Relaxed point defects in Al2Te3 (Cc)

Each is one defect in a periodic cell, named by the atoms that it adds and removes. Nearby atoms may have rearranged, and its site needn't be the most stable one. Unless it was free, the lattice is the bulk crystal's, which may come from another functional.

Ge in place of one Al atom (Al19GeTe30, charge -1), relaxed in r2SCAN+rVV10:
50
Lattice="-9.5875 0 6.8481 -8.5754 -6.3639 -6.8728 8.5754 -6.3639 6.8728" pbc="T T T"
Te -8.323 -5.355 -4.313
Al -9.655 -7.413 -3.352
Te -6.01 -5.256 -1.027
Te -13.257 -5.27 -0.922
Te -5.998 -9.425 -0.777
Te -2.181 -7.365 -0.772
Te -2.278 -3.147 -0.797
Te -9.402 -7.361 -0.716
Al -3.45 -9.569 0.03
Al -10.898 -5.274 0.01
Al -3.664 -5.296 -0.042
Al -7.047 -3.15 -0.006
Ge -1.164 -0.393 0.546
Te -14.411 -7.408 2.442
Te -7.093 -7.403 2.412
Te 0.109 -7.405 2.528
Te -3.299 -5.319 2.602
Te 0.146 -3.272 2.637
Te -10.709 -9.596 2.67
Te -3.501 -9.626 2.682
Te -10.582 -5.351 2.659
Te -7.137 -3.257 2.655
Te -3.532 -0.951 2.69
Al -0.937 -9.557 3.442
Al -12.057 -7.44 3.422
Al -4.767 -7.397 3.418
Al 2.49 -7.436 3.436
Al -4.594 -3.164 3.436
Al 2.69 -3.163 3.436
Al -11.875 -3.147 3.382
Al -8.145 -9.458 3.548
Te 6.327 -5.101 5.703
Te -8.292 -5.452 5.925
Te -1.051 -5.274 5.881
Te -4.392 -7.33 6.048
Te -8.29 -9.577 6.105
Te -1.03 -9.441 6.106
Te 2.823 -7.326 6.092
Te -4.682 -3.072 6.101
Te -8.209 -0.967 6.072
Al -5.811 -9.471 6.773
Al -5.926 -5.312 6.837
Al -9.254 -3.252 6.784
Al 1.304 -5.267 6.873
Al -2.12 -3.181 6.894
Te -2.2 -7.411 9.303
Te -5.833 -9.615 9.464
Te -5.631 -5.353 9.49
Te 1.597 -5.335 9.507
Al 0.141 -7.415 10.33

Ge in place of one Al atom (Al19GeTe30, charge +1), relaxed in r2SCAN+rVV10:
50
Lattice="-9.5875 0 6.8481 -8.5754 -6.3639 -6.8728 8.5754 -6.3639 6.8728" pbc="T T T"
Te -8.2 -5.399 -4.224
Al -9.75 -7.448 -3.427
Te -13.264 -5.288 -0.982
Te -6.052 -5.277 -0.962
Te -5.983 -9.418 -0.769
Te -9.432 -7.319 -0.784
Te -2.197 -7.333 -0.801
Te -2.367 -3.046 -0.783
Al -3.424 -9.534 -0.004
Al -10.926 -5.265 0.017
Al -3.677 -5.25 -0.025
Al -7.076 -3.169 0.054
Te -7.123 -7.461 2.427
Te 0.101 -7.481 2.419
Te -14.443 -7.439 2.422
Te -3.519 -1.058 2.452
Te -3.289 -5.365 2.615
Te -10.784 -9.682 2.659
Te -3.495 -9.65 2.688
Te -10.57 -5.42 2.653
Te -7.111 -3.328 2.714
Te 0.121 -3.278 2.681
Al -8.223 -9.555 3.419
Al -12.087 -7.474 3.402
Al 2.488 -7.464 3.432
Al -4.781 -7.409 3.428
Al -11.836 -3.222 3.417
Al -4.547 -3.178 3.449
Al 2.685 -3.191 3.447
Ge -0.934 -9.581 3.501
Te -1.062 -5.266 5.89
Te 6.19 -5.315 5.95
Te -8.365 -5.361 6.023
Te -8.317 -9.439 6.07
Te -4.506 -7.339 6.068
Te 2.746 -7.35 6.08
Te -4.687 -3.059 6.1
Te -8.143 -0.993 6.056
Te -1.111 -9.317 6.192
Al -9.598 -11.635 6.833
Al -5.764 -9.542 6.854
Al -5.958 -5.263 6.879
Al 1.296 -5.252 6.856
Al -9.41 -3.181 6.874
Al -2.13 -3.161 6.879
Te -2.118 -7.563 9.145
Te -5.819 -9.667 9.516
Te -5.616 -5.394 9.524
Te 1.637 -5.378 9.499
Al 0.19 -7.47 10.277

Ge in place of one Al atom (Al39GeTe60, atomic moments summing to 0.6 μB), relaxed in r2SCAN+rVV10:
100
Lattice="4.9428 -12.7277 6.8679 4.9428 12.7277 6.8679 -13.2201 -6.3639 6.8432" pbc="T T T"
Te -3.504 -1.043 2.479
Te 0.424 0.905 2.611
Te 0.127 -3.338 2.68
Al -4.571 -3.159 3.444
Al -1.129 -1.102 3.41
Te -8.321 -5.311 5.912
Te -1.066 -5.299 5.917
Te -4.655 1.062 5.904
Te 2.567 1.06 5.935
Te -1.053 -9.416 6.106
Te -4.5 -7.353 6.075
Te 2.761 -7.352 6.075
Te 2.591 -3.052 6.112
Te -4.67 -3.047 6.102
Te -0.853 -0.968 6.063
Te 2.767 5.371 6.082
Te -1.035 3.385 6.269
Al 1.497 -9.547 6.875
Al -5.955 -5.26 6.854
Al 1.301 -5.263 6.857
Al -9.383 -3.191 6.87
Al -2.109 -3.168 6.876
Al -2.301 1.123 6.879
Al 4.935 1.099 6.873
Al 1.524 3.174 6.928
Al 1.306 7.459 6.859
Te -9.475 -7.427 9.326
Te -2.266 -7.389 9.347
Te 5.061 -7.405 9.329
Te -5.848 -1.05 9.338
Te 1.418 -1.048 9.348
Te -2.22 5.313 9.361
Te 5.048 5.31 9.354
Te -9.281 -11.744 9.494
Te -2.02 -11.737 9.504
Te -5.838 -9.677 9.542
Te 1.325 -9.661 9.502
Te -5.659 -5.365 9.498
Te 1.598 -5.368 9.501
Te -9.468 -3.304 9.531
Te -2.2 -3.302 9.534
Te -2.02 0.984 9.524
Te 5.245 0.993 9.516
Te -5.833 3.051 9.523
Te 1.608 7.358 9.504
Te 5.062 -3.311 9.552
Te 1.441 3.053 9.574
Al -3.486 -13.824 10.285
Al -10.535 -9.545 10.297
Al -3.276 -9.534 10.306
Al -7.114 -7.458 10.285
Al 0.107 -7.439 10.271
Al -6.909 -3.165 10.307
Al 0.358 -3.164 10.313
Al -10.742 -1.09 10.28
Al -3.489 -1.098 10.296
Al 3.78 -1.093 10.297
Al -3.278 3.183 10.318
Al 3.994 3.193 10.33
Al 0.154 5.269 10.3
Al 7.41 5.265 10.3
Ge 3.981 -9.572 10.364
Te -7.022 -11.691 12.799
Te -3.381 -5.309 12.772
Te 3.882 -5.312 12.781
Te -7.006 1.037 12.764
Te 0.247 1.041 12.798
Te 7.52 1.053 12.811
Te -3.184 -13.719 12.93
Te -6.822 -7.353 12.929
Te 0.436 -7.351 12.918
Te -3.186 -1.001 12.938
Te 4.082 -0.989 12.941
Te -6.815 5.352 12.903
Te -6.998 -15.796 12.962
Te -3.361 -9.423 12.965
Te -7.001 -3.054 12.965
Te 0.27 -3.054 12.972
Te 7.538 -3.058 12.983
Te -3.368 3.305 12.976
Al -8.269 -18.019 13.712
Al -4.643 -11.633 13.718
Al -8.074 -9.553 13.737
Al -0.798 -9.559 13.732
Al -1.017 -5.265 13.718
Al -4.444 -3.196 13.745
Al 2.829 -3.189 13.746
Al -4.647 1.088 13.718
Al 2.618 1.096 13.727
Al -8.064 3.157 13.729
Al -0.807 3.169 13.749
Te -4.543 -7.411 16.193
Te -0.908 -1.056 16.211
Te -4.339 -11.727 16.362
Te -0.715 -5.372 16.362
Te -4.529 -3.316 16.404
Te 2.752 -3.303 16.405
Al -2.177 -7.467 17.134
Al -5.596 -9.528 17.167
Al -1.968 -3.174 17.174

Ge in place of one Al atom (Al19GeTe30, charge +1), relaxed in HSE06:
50
Lattice="-9.5875 0 6.8481 -8.5754 -6.3639 -6.8728 8.5754 -6.3639 6.8728" pbc="T T T"
Te -8.244 -5.377 -4.215
Al -9.752 -7.458 -3.42
Te -13.266 -5.274 -0.992
Te -6.051 -5.261 -0.963
Te -5.975 -9.432 -0.756
Te -9.441 -7.306 -0.785
Te -2.206 -7.319 -0.806
Te -2.36 -3.063 -0.787
Al -3.418 -9.522 -0.004
Al -10.942 -5.267 0.023
Al -3.683 -5.247 -0.02
Al -7.064 -3.155 0.052
Te -14.427 -7.476 2.415
Te -7.102 -7.497 2.416
Te 0.115 -7.517 2.418
Te -3.509 -1.078 2.45
Te -3.309 -5.368 2.617
Te -10.777 -9.671 2.657
Te -3.484 -9.653 2.686
Te -10.58 -5.412 2.652
Te -7.112 -3.313 2.702
Te 0.129 -3.271 2.68
Al -8.222 -9.562 3.427
Al -12.08 -7.473 3.399
Al 2.492 -7.473 3.442
Al -4.778 -7.418 3.438
Al -11.84 -3.223 3.415
Ge -0.947 -9.577 3.505
Al -4.553 -3.182 3.452
Al 2.684 -3.199 3.461
Te -1.062 -5.244 5.89
Te -8.367 -5.341 6.025
Te 6.192 -5.298 5.955
Te -8.303 -9.443 6.078
Te -4.51 -7.33 6.074
Te 2.748 -7.338 6.081
Te -4.675 -3.064 6.101
Te -8.153 -0.983 6.054
Te -1.094 -9.352 6.172
Al -9.601 -11.626 6.833
Al -5.753 -9.535 6.856
Al -5.965 -5.256 6.874
Al 1.289 -5.253 6.859
Al -9.407 -3.17 6.877
Al -2.125 -3.148 6.883
Te -2.099 -7.603 9.132
Te -5.822 -9.661 9.51
Te -5.645 -5.395 9.516
Te 1.623 -5.377 9.496
Al 0.186 -7.468 10.276

Ge in place of one Al atom (Al19GeTe30, atomic moments summing to 0.6 μB), relaxed in HSE06:
50
Lattice="-9.5875 0 6.8481 -8.5754 -6.3639 -6.8728 8.5754 -6.3639 6.8728" pbc="T T T"
Te -8.155 -5.472 -4.274
Al -9.702 -7.462 -3.464
Te -13.242 -5.268 -0.969
Te -6.019 -5.267 -0.97
Te -5.994 -9.446 -0.79
Te -9.438 -7.321 -0.808
Te -2.197 -7.346 -0.787
Te -2.356 -3.081 -0.764
Al -0.01 -11.661 -0.004
Al -3.453 -9.531 0.011
Al -3.664 -5.268 -0.01
Al -10.894 -5.245 0.012
Al -7.058 -3.173 0.052
Te -14.42 -7.466 2.43
Te -7.196 -7.448 2.445
Te 0.122 -7.422 2.437
Te -3.485 -1.082 2.455
Te -3.586 -9.634 2.643
Te -3.332 -5.387 2.628
Te -10.772 -9.654 2.656
Te -10.605 -5.402 2.653
Te -7.094 -3.292 2.697
Te 0.13 -3.321 2.665
Al -8.221 -9.563 3.43
Al -12.078 -7.472 3.422
Al -4.84 -7.435 3.4
Al 2.471 -7.442 3.431
Al -11.856 -3.206 3.435
Al -4.543 -3.177 3.449
Al 2.681 -3.205 3.434
Ge -0.942 -9.581 3.492
Te -8.324 -5.312 5.935
Te -1.061 -5.26 5.897
Te 6.201 -5.275 5.929
Te -4.514 -7.343 6.045
Te -8.136 -1.004 6.043
Te -8.305 -9.465 6.082
Te 2.754 -7.348 6.077
Te -4.659 -3.072 6.097
Te -1.046 -9.363 6.265
Al -5.753 -9.534 6.864
Al -5.954 -5.267 6.86
Al 1.294 -5.27 6.856
Al -9.388 -3.186 6.862
Al -2.108 -3.15 6.878
Te -2.212 -7.465 9.329
Te -5.831 -9.638 9.52
Te -5.625 -5.385 9.5
Te 1.609 -5.391 9.497
Al 0.152 -7.473 10.281

Ge in place of one Al atom (Al19GeTe30, charge -1), relaxed in HSE06:
50
Lattice="-9.5875 0 6.8481 -8.5754 -6.3639 -6.8728 8.5754 -6.3639 6.8728" pbc="T T T"
Te -8.031 -5.582 -4.336
Al -9.64 -7.472 -3.513
Te -5.972 -5.268 -0.98
Te -13.137 -5.23 -0.994
Te -6.003 -9.464 -0.84
Te -2.175 -7.351 -0.763
Te -9.408 -7.29 -0.837
Te -2.34 -3.081 -0.746
Al -0.008 -11.673 0.011
Al -3.476 -9.519 0
Al -3.631 -5.269 0.004
Al -10.806 -5.176 0.045
Al -7.006 -3.184 0.078
Te -14.406 -7.504 2.453
Te -7.335 -7.373 2.49
Te -3.46 -1.055 2.481
Te -3.797 -9.605 2.555
Te -0.052 -7.666 2.602
Te -3.365 -5.383 2.646
Te 0.104 -3.387 2.638
Te -10.776 -9.66 2.651
Te -10.638 -5.389 2.691
Te -7.049 -3.299 2.705
Al -4.934 -7.415 3.346
Al -8.227 -9.564 3.427
Al 2.332 -7.53 3.44
Al 2.649 -3.247 3.401
Al -12.071 -7.484 3.453
Al -11.904 -3.194 3.454
Al -4.524 -3.144 3.476
Ge -1.126 -9.882 3.671
Te -8.299 -5.303 5.877
Te -1.05 -5.241 5.89
Te 6.216 -5.246 5.895
Te -4.517 -7.341 5.998
Te -8.138 -1.005 6.006
Te -8.28 -9.487 6.08
Te 2.785 -7.355 6.066
Te -4.626 -3.081 6.122
Te -0.967 -9.289 6.489
Al -5.725 -9.539 6.847
Al 1.311 -5.286 6.844
Al -9.361 -3.194 6.843
Al -5.951 -5.283 6.852
Al -2.064 -3.114 6.877
Te -5.858 -9.663 9.501
Te -2.323 -7.355 9.538
Te -5.729 -5.467 9.497
Te 1.58 -5.409 9.49
Al 0.118 -7.501 10.258
